Relaxed point defects in NbS2Cl2 (C2/m)

Each is one defect in a periodic cell, named by the atoms that it adds and removes. Nearby atoms may have rearranged, and its site needn't be the most stable one. Unless it was free, the lattice is the bulk crystal's, which may come from another functional.

S in place of one Cl atom (Cl47Nb24S49, charge -1), loosely relaxed in r2SCAN+rVV10:
120
Lattice="-4.6255 -5.5534 -12.4669 -11.767 -5.5534 6.2137 -8.6382 11.1068 6.2181" pbc="T T T"
Cl -6.613 -3.231 -11.009
S -7.196 -5.551 -8.282
S -10.325 0.003 -8.285
Cl -11.299 -7.884 -7.68
Cl -5.062 -3.256 -7.68
Cl -11.307 -3.244 -7.685
Cl -8.187 -2.298 -7.689
S -8.842 -5.553 -7.133
S -11.97 0.006 -7.138
Nb -13.286 -4.125 -6.256
Nb -13.372 -6.999 -6.222
Nb -7.012 -4.117 -6.241
Nb -10.146 -1.435 -6.242
Nb -10.14 1.439 -6.243
Nb -13.259 4.143 -6.242
S -14.562 0.011 -5.361
S -8.309 -0.002 -5.353
S -11.486 -5.584 -5.349
S -15.227 -7.837 -4.839
Cl -8.963 -3.256 -4.795
Cl -15.238 -3.237 -4.816
Cl -12.086 -2.295 -4.793
Cl -5.833 -2.299 -4.787
Cl -12.076 2.303 -4.79
Cl -8.948 3.249 -4.795
Cl -15.217 3.26 -4.798
S -13.135 -5.542 -4.203
S -16.207 0.012 -4.213
S -9.952 0.002 -4.202
S -13.058 5.583 -4.202
S -15.825 -5.564 -2.068
S -9.574 -5.55 -2.056
S -18.95 -0.008 -2.074
S -12.699 0.003 -2.062
S -9.571 5.561 -2.054
S -6.443 0.008 -2.049
Cl -13.692 -7.856 -1.458
Cl -19.949 -3.261 -1.478
Cl -13.69 -3.253 -1.467
Cl -7.439 -3.249 -1.462
Cl -16.819 -2.311 -1.477
Cl -10.564 -2.294 -1.467
Cl -4.314 -2.289 -1.452
Cl -16.808 2.305 -1.475
Cl -10.565 2.304 -1.464
Cl -13.69 3.259 -1.466
Cl -7.439 3.26 -1.46
S -17.468 -5.557 -0.918
S -11.218 -5.549 -0.909
S -20.597 -0.011 -0.93
S -14.345 0.002 -0.917
S -8.088 0.008 -0.901
S -1.818 0.04 -0.869
S -11.216 5.559 -0.907
Nb -15.644 -6.993 -0.023
Nb -15.643 -4.125 -0.025
Nb -9.389 -4.113 -0.015
Nb -18.769 -1.438 -0.03
Nb -12.517 -1.433 -0.021
Nb -6.259 -1.427 -0.006
Nb -18.777 1.43 -0.029
Nb -12.518 1.439 -0.02
Nb -6.259 1.444 -0.005
Nb -15.651 4.119 -0.024
Nb -9.387 4.125 -0.013
Nb -9.388 6.995 -0.011
S -13.815 -5.557 0.873
S -23.181 0.006 0.869
S -16.932 -0.006 0.854
S -10.69 0.004 0.876
S -4.432 0.008 0.888
S -13.821 5.555 0.871
S -7.559 5.559 0.883
Cl -17.589 -3.258 1.422
Cl -11.34 -3.249 1.425
Cl -14.463 -2.3 1.426
Cl -8.212 -2.296 1.432
Cl -20.702 2.251 1.413
Cl -14.466 2.3 1.426
Cl -8.216 2.307 1.433
Cl -17.59 3.256 1.422
Cl -11.342 3.259 1.43
Cl -5.097 3.264 1.444
Cl -11.341 7.852 1.437
S -15.459 -5.556 2.021
S -18.571 -0.005 2.01
S -12.335 0.003 2.021
S -6.079 0.006 2.036
S -15.466 5.554 2.019
S -9.205 5.558 2.03
S -11.948 -5.529 4.187
S -15.085 0.007 4.174
S -8.793 0.014 4.157
S -11.958 5.571 4.17
Cl -9.795 -3.259 4.718
Cl -16.081 -3.245 4.766
Cl -12.955 -2.268 4.765
Cl -19.202 2.305 4.758
Cl -12.954 2.318 4.764
Cl -16.078 3.265 4.762
Cl -9.826 3.277 4.758
Cl -9.829 7.866 4.763
S -16.727 0.006 5.326
S -10.478 0.024 5.257
S -13.599 5.572 5.323
Nb -11.706 -4.051 6.238
Nb -14.888 -1.427 6.22
Nb -14.892 1.439 6.214
Nb -18.027 4.124 6.207
Nb -11.767 4.132 6.209
Nb -11.762 7.004 6.213
S -13.059 0.002 7.115
S -16.2 5.561 7.101
Cl -16.85 2.311 7.659
Cl -19.979 3.261 7.652
Cl -13.726 3.272 7.658
Cl -13.72 7.865 7.661
S -17.846 5.561 8.248
S -14.711 0.015 8.254
Cl -18.451 3.252 10.987

Cl in place of one S atom (Cl49Nb24S47, charge -1), loosely relaxed in r2SCAN+rVV10:
120
Lattice="-4.6255 -5.5534 -12.4669 -11.767 -5.5534 6.2137 -8.6382 11.1068 6.2181" pbc="T T T"
Cl -6.622 -3.149 -11.003
S -7.218 -5.54 -8.325
S -10.341 -0.013 -8.283
Cl -11.289 -7.832 -7.735
Cl -11.298 -3.254 -7.698
Cl -5.04 -3.243 -7.699
Cl -8.179 -2.296 -7.705
S -8.821 -5.544 -7.095
S -11.961 -0.012 -7.1
Nb -13.249 -6.991 -6.257
Nb -6.986 -4.114 -6.259
Nb -10.126 1.437 -6.253
Nb -13.241 -4.112 -6.244
Nb -10.114 -1.439 -6.24
Nb -13.24 4.169 -6.118
S -11.407 -5.557 -5.368
S -14.552 -0.02 -5.373
S -8.282 0.007 -5.376
Cl -15.196 -3.251 -4.8
Cl -8.918 -3.234 -4.784
Cl -12.054 -2.306 -4.78
Cl -5.809 -2.299 -4.794
Cl -15.254 3.149 -4.779
Cl -15.149 -7.892 -4.743
Cl -12.018 2.336 -4.733
S -13.049 -5.564 -4.212
S -16.199 -0.032 -4.228
S -9.912 0.01 -4.206
S -13.482 5.555 -4.158
S -15.802 -5.561 -2.059
S -9.568 -5.541 -2.061
S -18.795 -0.009 -2.132
S -12.687 -0.004 -2.062
S -6.426 -0.004 -2.054
S -9.568 5.549 -2.077
Cl -13.676 -7.854 -1.468
Cl -19.934 -3.281 -1.525
Cl -13.665 -3.26 -1.466
Cl -7.422 -3.259 -1.461
Cl -16.785 -2.34 -1.499
Cl -10.545 -2.288 -1.462
Cl -4.294 -2.297 -1.452
Cl -16.791 2.329 -1.503
Cl -10.55 2.29 -1.471
Cl -7.428 3.248 -1.479
Cl -13.674 3.251 -1.486
S -20.55 -0.006 -1.119
S -17.451 -5.557 -0.918
S -11.21 -5.542 -0.911
S -14.335 -0.003 -0.92
S -8.07 -0.003 -0.906
S -1.786 -0.002 -0.855
S -11.209 5.549 -0.929
Nb -18.761 -1.442 -0.094
Nb -18.757 1.428 -0.096
Nb -15.627 -6.994 -0.019
Nb -15.624 -4.123 -0.021
Nb -9.377 -4.113 -0.015
Nb -12.504 -1.435 -0.018
Nb -6.24 -1.439 -0.011
Nb -12.51 1.439 -0.025
Nb -6.242 1.436 -0.016
Nb -15.628 4.126 -0.049
Nb -9.379 4.115 -0.032
Nb -9.378 6.982 -0.032
Cl -22.872 -0.002 0.479
S -16.932 -0.009 0.812
S -13.797 5.557 0.837
S -13.797 -5.561 0.882
S -10.681 0.007 0.874
S -4.412 0 0.886
S -7.545 5.549 0.855
Cl -17.578 -3.25 1.404
Cl -11.325 -3.249 1.434
Cl -20.696 -2.277 1.361
Cl -14.449 -2.299 1.43
Cl -8.202 -2.296 1.433
Cl -20.693 2.27 1.359
Cl -14.455 2.301 1.414
Cl -8.205 2.296 1.423
Cl -17.567 3.229 1.399
Cl -11.331 3.261 1.42
Cl -5.097 3.273 1.423
Cl -11.324 7.839 1.426
S -18.587 -0.005 1.945
S -15.445 -5.558 2.024
S -12.326 0.006 2.02
S -6.062 0.002 2.026
S -9.185 5.55 2.01
S -15.431 5.553 2.002
S -15.064 0.002 4.141
S -8.833 0.014 4.182
S -11.925 5.55 4.155
S -11.869 -5.556 4.26
Cl -9.828 -3.149 4.747
Cl -19.198 2.305 4.733
Cl -12.94 2.299 4.726
Cl -16.075 3.272 4.728
Cl -16.061 -3.262 4.756
Cl -12.94 -2.327 4.81
Cl -9.802 3.246 4.754
Cl -9.808 7.88 4.817
S -16.719 0.012 5.276
S -13.581 5.542 5.289
S -10.458 0.011 5.357
Nb -14.891 -1.417 6.196
Nb -14.894 1.455 6.174
Nb -18.022 4.121 6.191
Nb -11.757 4.101 6.191
Nb -11.755 6.97 6.208
Nb -11.743 -4.17 6.342
S -13.068 0.022 7.089
S -16.192 5.55 7.096
Cl -16.85 2.302 7.628
Cl -19.969 3.25 7.634
Cl -13.718 3.259 7.633
Cl -13.731 7.834 7.648
S -14.721 0.037 8.223
S -17.84 5.549 8.238
Cl -18.468 3.147 10.963
